Relaxed structures from a DFT study of TiCl adsorbed on N/Ti-terminated TiN(100)

They can include metastable forms and reference structures, such as a clean host or a free molecule. Learned potentials proposed many of the starting structures, and made any amorphous part.

A slab (ClN48Ti49, net moment 1.3 μB), relaxed in rev-vdW-DF2 with the first 48 atoms held:
98
Lattice="10.7848 0 0 -4.148 9.9552 0 0 0 25" pbc="T T F"
N 0.01 0 6
Ti 2.084 0.415 6
N 4.158 0.83 6
Ti 6.232 1.244 6
N 8.306 1.659 6
Ti -0.405 2.074 6
N 1.669 2.489 6
Ti 3.743 2.904 6
N 5.817 3.318 6
Ti 7.891 3.733 6
N -0.82 4.148 6
Ti 1.254 4.563 6
N 3.328 4.978 6
Ti 5.402 5.392 6
N 7.476 5.807 6
Ti -1.234 6.222 6
N 0.84 6.637 6
Ti 2.914 7.052 6
N 4.988 7.466 6
Ti 7.062 7.881 6
N -1.649 8.296 6
Ti 0.425 8.711 6
N 2.499 9.126 6
Ti 4.573 9.54 6
Ti 0.01 0 8.115
N 2.084 0.415 8.115
Ti 4.158 0.83 8.115
N 6.232 1.244 8.115
Ti 8.306 1.659 8.115
N -0.405 2.074 8.115
Ti 1.669 2.489 8.115
N 3.743 2.904 8.115
Ti 5.817 3.318 8.115
N 7.891 3.733 8.115
Ti -0.82 4.148 8.115
N 1.254 4.563 8.115
Ti 3.328 4.978 8.115
N 5.402 5.392 8.115
Ti 7.476 5.807 8.115
N -1.234 6.222 8.115
Ti 0.84 6.637 8.115
N 2.914 7.052 8.115
Ti 4.988 7.466 8.115
N 7.062 7.881 8.115
Ti -1.649 8.296 8.115
N 0.425 8.711 8.115
Ti 2.499 9.126 8.115
N 4.573 9.54 8.115
N 0.01 0.002 10.243
Ti 2.081 0.418 10.213
N 4.157 0.828 10.238
Ti 6.239 1.257 10.226
Ti -0.423 2.09 10.233
N 1.667 2.488 10.242
Ti 3.75 2.905 10.214
Ti 1.233 4.556 10.228
N 3.326 4.979 10.24
Ti 5.423 5.382 10.226
Ti -1.246 6.202 10.228
N 0.839 6.638 10.24
Ti 2.918 7.052 10.21
N 4.986 7.465 10.24
Ti 7.061 7.871 10.22
N -1.649 8.295 10.241
Ti 0.424 8.711 10.21
N 2.498 9.125 10.239
Ti 4.572 9.549 10.219
N 8.306 1.661 10.252
N 5.82 3.32 10.251
Ti 7.9 3.735 10.32
N -0.821 4.147 10.252
N 7.476 5.805 10.251
Ti 4.154 0.812 12.231
Ti 1.68 2.475 12.233
Ti 3.315 4.992 12.229
Ti 0.842 6.654 12.231
Ti 4.971 7.467 12.233
Ti -1.636 8.306 12.232
Ti 2.483 9.118 12.231
Ti -4.123 9.951 12.234
Ti 8.318 1.577 12.3
Ti 5.723 3.3 12.291
Ti -0.732 4.167 12.337
Ti 7.459 5.889 12.3
N 2.083 0.412 12.379
N 6.214 1.221 12.37
N -0.387 2.056 12.359
N 3.733 2.899 12.39
N 7.883 3.731 12.371
N 1.284 4.571 12.363
N 5.379 5.407 12.37
N -1.222 6.247 12.358
N 2.912 7.053 12.378
N 7.06 7.89 12.393
N 0.423 8.711 12.382
N 4.571 9.53 12.392
Ti 7.944 3.747 14.234
Cl -0.705 4.176 15.041

A slab (ClN48Ti49, net moment 1.5 μB), relaxed in rev-vdW-DF2 with the first 48 atoms held:
98
Lattice="10.7848 0 0 -4.148 9.9552 0 0 0 25" pbc="T T F"
N 0.01 0 6
Ti 2.084 0.415 6
N 4.158 0.83 6
Ti 6.232 1.244 6
N 8.306 1.659 6
Ti -0.405 2.074 6
N 1.669 2.489 6
Ti 3.743 2.904 6
N 5.817 3.318 6
Ti 7.891 3.733 6
N -0.82 4.148 6
Ti 1.254 4.563 6
N 3.328 4.978 6
Ti 5.402 5.392 6
N 7.476 5.807 6
Ti -1.234 6.222 6
N 0.84 6.637 6
Ti 2.914 7.052 6
N 4.988 7.466 6
Ti 7.062 7.881 6
N -1.649 8.296 6
Ti 0.425 8.711 6
N 2.499 9.126 6
Ti 4.573 9.54 6
Ti 0.01 0 8.115
N 2.084 0.415 8.115
Ti 4.158 0.83 8.115
N 6.232 1.244 8.115
Ti 8.306 1.659 8.115
N -0.405 2.074 8.115
Ti 1.669 2.489 8.115
N 3.743 2.904 8.115
Ti 5.817 3.318 8.115
N 7.891 3.733 8.115
Ti -0.82 4.148 8.115
N 1.254 4.563 8.115
Ti 3.328 4.978 8.115
N 5.402 5.392 8.115
Ti 7.476 5.807 8.115
N -1.234 6.222 8.115
Ti 0.84 6.637 8.115
N 2.914 7.052 8.115
Ti 4.988 7.466 8.115
N 7.062 7.881 8.115
Ti -1.649 8.296 8.115
N 0.425 8.711 8.115
Ti 2.499 9.126 8.115
N 4.573 9.54 8.115
Ti 2.076 0.404 10.226
N 4.158 0.831 10.24
Ti 6.233 1.244 10.215
N 8.305 1.658 10.242
Ti -0.405 2.068 10.218
N 1.67 2.489 10.24
Ti 3.743 2.904 10.212
N 5.816 3.318 10.24
Ti 7.891 3.739 10.218
N -0.818 4.149 10.242
Ti 1.253 4.564 10.215
N 3.328 4.977 10.24
Ti 5.41 5.404 10.226
Ti -1.248 6.231 10.23
N 0.839 6.635 10.242
Ti 2.919 7.054 10.218
Ti 0.42 8.709 10.218
N 2.5 9.127 10.242
Ti 4.586 9.531 10.23
N 0.009 -0.001 10.251
N 7.478 5.808 10.251
N 4.988 7.468 10.251
Ti 7.062 7.881 10.311
N -1.65 8.295 10.251
Ti 4.159 0.843 12.234
Ti 8.293 1.66 12.236
Ti 1.681 2.495 12.234
Ti 5.805 3.312 12.234
Ti -0.806 4.147 12.236
Ti 3.328 4.964 12.234
Ti 0.846 6.625 12.236
Ti 2.493 9.138 12.236
Ti -0.003 0.068 12.289
Ti 7.489 5.739 12.289
Ti 4.92 7.452 12.289
Ti -1.581 8.31 12.289
N 2.099 0.437 12.37
N 6.231 1.245 12.378
N -0.405 2.08 12.387
N 3.743 2.904 12.381
N 7.891 3.727 12.387
N 1.255 4.562 12.378
N 5.388 5.37 12.37
N -1.213 6.208 12.372
N 2.908 7.049 12.387
N 7.061 7.881 12.363
N 0.431 8.713 12.387
N 4.551 9.555 12.372
Ti 7.064 7.886 14.302
Cl 7.086 7.925 16.559

A slab (ClN48Ti49), relaxed in rev-vdW-DF2 with the first 48 atoms held:
98
Lattice="10.7848 0 0 -4.148 9.9552 0 0 0 25" pbc="T T F"
N 0.01 0 6
Ti 2.084 0.415 6
N 4.158 0.83 6
Ti 6.232 1.244 6
N 8.306 1.659 6
Ti -0.405 2.074 6
N 1.669 2.489 6
Ti 3.743 2.904 6
N 5.817 3.318 6
Ti 7.891 3.733 6
N -0.82 4.148 6
Ti 1.254 4.563 6
N 3.328 4.978 6
Ti 5.402 5.392 6
N 7.476 5.807 6
Ti -1.234 6.222 6
N 0.84 6.637 6
Ti 2.914 7.052 6
N 4.988 7.466 6
Ti 7.062 7.881 6
N -1.649 8.296 6
Ti 0.425 8.711 6
N 2.499 9.126 6
Ti 4.573 9.54 6
Ti 0.01 0 8.115
N 2.084 0.415 8.115
Ti 4.158 0.83 8.115
N 6.232 1.244 8.115
Ti 8.306 1.659 8.115
N -0.405 2.074 8.115
Ti 1.669 2.489 8.115
N 3.743 2.904 8.115
Ti 5.817 3.318 8.115
N 7.891 3.733 8.115
Ti -0.82 4.148 8.115
N 1.254 4.563 8.115
Ti 3.328 4.978 8.115
N 5.402 5.392 8.115
Ti 7.476 5.807 8.115
N -1.234 6.222 8.115
Ti 0.84 6.637 8.115
N 2.914 7.052 8.115
Ti 4.988 7.466 8.115
N 7.062 7.881 8.115
Ti -1.649 8.296 8.115
N 0.425 8.711 8.115
Ti 2.499 9.126 8.115
N 4.573 9.54 8.115
N 0.01 0 10.234
Ti 2.091 0.395 10.214
N 4.164 0.826 10.24
Ti 6.242 1.259 10.223
Ti -0.407 2.069 10.201
N 1.684 2.479 10.233
Ti 3.764 2.905 10.214
N -0.812 4.143 10.216
Ti 1.259 4.566 10.201
N 3.329 4.978 10.234
Ti 5.398 5.389 10.201
N 7.468 5.813 10.216
Ti 2.892 7.051 10.214
N 4.973 7.476 10.233
Ti 7.063 7.886 10.201
Ti 0.415 8.697 10.223
N 2.493 9.13 10.24
Ti 4.566 9.56 10.214
N 8.31 1.672 10.26
N 5.827 3.327 10.26
Ti 7.905 3.754 10.307
Ti -1.248 6.202 10.307
N 0.829 6.628 10.26
N -1.653 8.283 10.26
Ti 0.01 0 12.226
Ti 4.176 0.817 12.233
Ti 1.734 2.445 12.224
Ti -0.628 4.02 12.234
Ti 3.328 4.978 12.226
Ti 7.285 5.935 12.235
Ti 4.922 7.51 12.224
Ti 2.48 9.138 12.233
Ti 8.307 1.623 12.263
Ti 5.783 3.306 12.263
Ti 0.873 6.65 12.263
Ti -1.65 8.332 12.263
N 2.096 0.399 12.382
N 6.241 1.258 12.398
N -0.364 2.037 12.371
N 3.763 2.899 12.382
N 1.304 4.54 12.371
N 5.353 5.416 12.37
N 2.894 7.056 12.382
N 7.021 7.918 12.371
N 0.416 8.697 12.398
N 4.561 9.557 12.382
N 7.936 3.8 12.541
N -1.279 6.156 12.542
Ti -2.065 4.975 14.026
Cl 8.711 4.943 16.293

A slab (ClN48Ti49), relaxed in rev-vdW-DF2 with the first 48 atoms held:
98
Lattice="10.7848 0 0 -4.148 9.9552 0 0 0 25" pbc="T T F"
N 0.01 0 6
Ti 2.084 0.415 6
N 4.158 0.83 6
Ti 6.232 1.244 6
N 8.306 1.659 6
Ti -0.405 2.074 6
N 1.669 2.489 6
Ti 3.743 2.904 6
N 5.817 3.318 6
Ti 7.891 3.733 6
N -0.82 4.148 6
Ti 1.254 4.563 6
N 3.328 4.978 6
Ti 5.402 5.392 6
N 7.476 5.807 6
Ti -1.234 6.222 6
N 0.84 6.637 6
Ti 2.914 7.052 6
N 4.988 7.466 6
Ti 7.062 7.881 6
N -1.649 8.296 6
Ti 0.425 8.711 6
N 2.499 9.126 6
Ti 4.573 9.54 6
Ti 0.01 0 8.115
N 2.084 0.415 8.115
Ti 4.158 0.83 8.115
N 6.232 1.244 8.115
Ti 8.306 1.659 8.115
N -0.405 2.074 8.115
Ti 1.669 2.489 8.115
N 3.743 2.904 8.115
Ti 5.817 3.318 8.115
N 7.891 3.733 8.115
Ti -0.82 4.148 8.115
N 1.254 4.563 8.115
Ti 3.328 4.978 8.115
N 5.402 5.392 8.115
Ti 7.476 5.807 8.115
N -1.234 6.222 8.115
Ti 0.84 6.637 8.115
N 2.914 7.052 8.115
Ti 4.988 7.466 8.115
N 7.062 7.881 8.115
Ti -1.649 8.296 8.115
N 0.425 8.711 8.115
Ti 2.499 9.126 8.115
N 4.573 9.54 8.115
N 0.016 0.009 10.229
Ti 2.091 0.41 10.202
N 4.163 0.82 10.237
Ti 6.231 1.245 10.227
N 8.301 1.669 10.237
Ti -0.412 2.079 10.202
N 1.663 2.48 10.229
Ti 3.745 2.898 10.205
Ti 7.87 3.748 10.227
N -0.831 4.149 10.237
Ti 1.248 4.563 10.205
N 3.324 4.971 10.216
Ti -1.235 6.222 10.227
N 4.992 7.473 10.217
Ti 7.067 7.881 10.205
N -1.638 8.296 10.237
Ti 0.446 8.697 10.227
Ti 4.571 9.546 10.205
N 5.81 3.324 10.262
Ti 5.377 5.409 10.311
N 7.469 5.812 10.262
N 0.847 6.632 10.262
Ti 2.939 7.034 10.311
N 2.506 9.121 10.262
Ti 0.043 0.05 12.219
Ti 4.149 0.816 12.231
Ti 8.315 1.674 12.231
Ti 1.636 2.439 12.22
Ti -0.829 4.134 12.231
Ti 3.2 4.785 12.236
Ti 5.116 7.66 12.237
Ti -1.64 8.31 12.231
Ti 5.823 3.275 12.264
Ti 7.519 5.818 12.264
Ti 0.797 6.627 12.264
Ti 2.491 9.17 12.264
N 2.093 0.409 12.375
N 6.232 1.245 12.39
N -0.414 2.08 12.375
N 3.724 2.847 12.37
N 7.868 3.748 12.396
N 1.209 4.524 12.37
N -1.235 6.222 12.39
N 7.106 7.92 12.37
N 0.447 8.696 12.396
N 4.591 9.597 12.369
N 5.333 5.438 12.537
N 2.98 7.007 12.536
Ti 4.154 6.223 14.022
Cl 4.134 6.226 16.29
